Relaxed structures: Fm-3m TiC(100) on Fm-3m Pb(111)

8 cells of TiC(100) on 7 of Pb(111), with [01-1] along [1-21]; the film is strained by +0.4% and −0.7% in the plane and +0.3% along its normal. The learned potential PET-MAD placed the film on the substrate, for up to three pairs of terminations. DFT then relaxed up to 6 Å on each side of the interface, with the rest of the substrate held and the rest of the film rigid, and the same atoms of each slab alone.

The interface (48 C, 35 Pb and 48 Ti atoms), relaxed in r2SCAN+rVV10:
131
Lattice="0 6.0779 0 -12.2817 -3.0389 0 0 0 38.4" pbc="T T F"
Pb -12.27 -1.01 6.72
Pb -8.761 -1.01 6.72
Pb -5.252 -1.01 6.72
Pb -10.516 2.028 6.72
Pb -7.007 2.028 6.72
Pb -3.498 2.028 6.72
Pb -1.743 5.067 6.72
Pb -12.281 -3.037 9.476
Pb -10.526 0.002 9.476
Pb -7.017 0.002 9.476
Pb -3.508 0.002 9.476
Pb -8.771 3.041 9.476
Pb -5.262 3.041 9.476
Pb -1.753 3.041 9.476
Pb -10.527 -2.026 12.4
Pb -8.773 1.013 12.4
Pb -5.264 1.013 12.4
Pb -1.754 1.013 12.4
Pb -7.018 4.052 12.4
Pb -3.509 4.052 12.4
Pb 0 4.052 12.4
Pb -8.775 -0.97 15.128
Pb -5.263 -0.939 15.117
Pb -1.759 5.144 15.131
Pb -12.272 -0.968 15.177
Pb -10.531 2.091 15.158
Pb -7.034 2.072 15.202
Pb -3.5 2.071 15.237
Pb -5.45 2.062 18.218
Pb -1.503 2.063 18.237
Pb -10.228 -0.983 18.326
Pb -9.031 2.065 18.32
Pb -6.841 -0.989 18.366
Pb -3.496 5.084 18.386
Pb -0.143 5.099 18.36
C -9.675 -1.002 20.811
C -6.596 -1.003 20.816
C -9.648 2.036 20.813
C -6.574 2.036 20.813
C -3.521 2.036 20.837
C -0.469 2.037 20.812
C -3.52 5.075 20.819
C -0.445 5.075 20.817
Ti -11.203 -2.518 20.942
Ti -11.201 0.514 20.945
Ti -8.121 0.522 20.945
Ti -5.051 0.529 20.949
Ti -1.993 0.529 20.949
Ti -5.05 3.543 20.948
Ti -8.121 3.552 20.942
Ti -1.991 3.545 20.952
C -11.198 -2.521 22.996
Ti -9.663 -1.002 23.047
Ti -6.589 -1.002 23.05
C -11.197 0.518 22.996
C -8.126 0.517 22.996
C -5.057 0.515 23.004
C -1.986 0.515 23.004
Ti -9.66 2.038 23.046
C -8.126 3.557 22.996
C -5.056 3.559 23.004
C -1.986 3.559 23.005
Ti -0.453 5.077 23.05
Ti -6.587 2.037 23.054
Ti -3.521 2.037 23.059
Ti -0.454 2.037 23.054
Ti -3.522 5.077 23.054
Ti -11.197 -2.521 25.19
C -9.663 -1.001 25.168
C -6.593 -1.001 25.172
Ti -11.197 0.519 25.19
Ti -8.127 0.518 25.19
Ti -5.057 0.517 25.192
Ti -1.986 0.518 25.192
C -9.661 2.038 25.169
C -6.592 2.039 25.171
C -3.521 2.038 25.175
C -0.45 2.038 25.17
Ti -8.127 3.557 25.19
Ti -5.057 3.558 25.192
Ti -1.986 3.558 25.192
C -3.52 5.077 25.174
C -0.448 5.077 25.172
C -11.197 -2.522 27.347
Ti -9.662 -0.999 27.339
Ti -6.591 -0.999 27.339
C -11.197 0.517 27.347
C -8.126 0.517 27.347
C -5.056 0.517 27.347
C -1.985 0.517 27.347
Ti -9.662 2.04 27.339
Ti -6.591 2.04 27.339
Ti -3.521 2.04 27.339
Ti -0.451 2.04 27.339
C -8.126 3.556 27.347
C -5.056 3.556 27.347
C -1.985 3.556 27.347
Ti -3.521 5.079 27.339
Ti -0.451 5.079 27.339
Ti -11.197 -2.519 29.485
C -9.663 -1.002 29.502
C -6.592 -1.002 29.502
Ti -11.197 0.52 29.485
Ti -8.127 0.52 29.485
Ti -5.056 0.52 29.485
Ti -1.986 0.52 29.485
C -9.663 2.037 29.502
C -6.592 2.037 29.502
C -3.522 2.037 29.502
C -0.451 2.037 29.502
Ti -8.127 3.559 29.485
Ti -5.056 3.559 29.485
Ti -1.986 3.559 29.485
C -3.522 5.076 29.502
C -0.451 5.076 29.502
Ti -9.662 -1.001 31.576
Ti -6.592 -1.001 31.576
Ti -9.662 2.038 31.576
Ti -6.592 2.038 31.576
Ti -3.521 2.038 31.576
Ti -0.451 2.038 31.576
Ti -3.521 5.077 31.576
Ti -0.451 5.077 31.576
C -11.197 -2.521 31.677
C -11.197 0.518 31.677
C -8.127 0.518 31.677
C -5.056 0.518 31.677
C -1.986 0.518 31.677
C -8.127 3.557 31.677
C -5.056 3.557 31.677
C -1.986 3.557 31.677

The strained slab of Fm-3m TiC(100) alone (48 C and 48 Ti atoms), relaxed in r2SCAN+rVV10:
96
Lattice="0 6.0779 0 -12.2817 -3.0389 0 0 0 24" pbc="T T F"
C -9.662 -1.002 6.568
C -6.591 -1.002 6.568
C -9.662 2.037 6.568
C -6.592 2.037 6.568
C -3.521 2.037 6.568
C -0.451 2.037 6.568
C -3.521 5.076 6.568
C -0.451 5.076 6.568
Ti -11.197 -2.521 6.672
Ti -11.197 0.518 6.672
Ti -8.127 0.518 6.672
Ti -5.056 0.518 6.672
Ti -1.986 0.518 6.672
Ti -8.126 3.557 6.672
Ti -5.056 3.557 6.672
Ti -1.986 3.557 6.672
C -11.197 -2.521 8.748
C -11.197 0.518 8.748
C -8.127 0.518 8.748
C -5.056 0.518 8.748
C -1.986 0.518 8.748
C -8.127 3.557 8.748
C -5.056 3.557 8.748
C -1.986 3.557 8.748
Ti -9.662 -1.002 8.779
Ti -6.591 -1.002 8.779
Ti -9.662 2.037 8.779
Ti -6.591 2.037 8.779
Ti -3.521 2.037 8.779
Ti -0.451 2.037 8.779
Ti -3.521 5.076 8.779
Ti -0.451 5.076 8.779
Ti -11.197 -2.522 10.927
C -9.662 -1.002 10.909
C -6.591 -1.002 10.909
Ti -11.197 0.517 10.927
Ti -8.127 0.517 10.927
Ti -5.056 0.517 10.927
Ti -1.986 0.517 10.927
C -9.662 2.037 10.909
C -6.591 2.037 10.909
C -3.521 2.037 10.909
C -0.451 2.037 10.909
Ti -8.127 3.556 10.927
Ti -5.056 3.556 10.927
Ti -1.986 3.556 10.927
C -3.521 5.076 10.909
C -0.451 5.076 10.909
C -11.197 -2.523 13.087
Ti -9.662 -1.001 13.08
Ti -6.591 -1.001 13.08
C -11.197 0.516 13.087
C -8.126 0.516 13.087
C -5.056 0.516 13.087
C -1.985 0.516 13.087
Ti -9.662 2.038 13.08
Ti -6.591 2.038 13.08
Ti -3.521 2.038 13.08
Ti -0.451 2.038 13.08
C -8.126 3.555 13.087
C -5.056 3.555 13.087
C -1.985 3.555 13.087
Ti -3.521 5.077 13.08
Ti -0.451 5.077 13.08
Ti -11.197 -2.52 15.225
C -9.663 -1.004 15.242
C -6.592 -1.004 15.242
Ti -11.197 0.519 15.225
Ti -8.127 0.519 15.225
Ti -5.056 0.518 15.225
Ti -1.986 0.518 15.225
C -9.663 2.035 15.242
C -6.592 2.035 15.242
C -3.522 2.035 15.242
C -0.451 2.035 15.242
Ti -8.127 3.557 15.225
Ti -5.056 3.557 15.225
Ti -1.986 3.557 15.225
C -3.522 5.074 15.242
C -0.451 5.074 15.242
Ti -9.662 -1.002 17.316
Ti -6.592 -1.002 17.316
Ti -9.662 2.037 17.316
Ti -6.592 2.037 17.316
Ti -3.521 2.037 17.316
Ti -0.451 2.037 17.316
Ti -3.521 5.076 17.316
Ti -0.451 5.076 17.316
C -11.197 -2.522 17.417
C -11.197 0.517 17.417
C -8.127 0.517 17.417
C -5.056 0.517 17.417
C -1.986 0.517 17.417
C -8.127 3.556 17.417
C -5.056 3.556 17.417
C -1.986 3.556 17.417
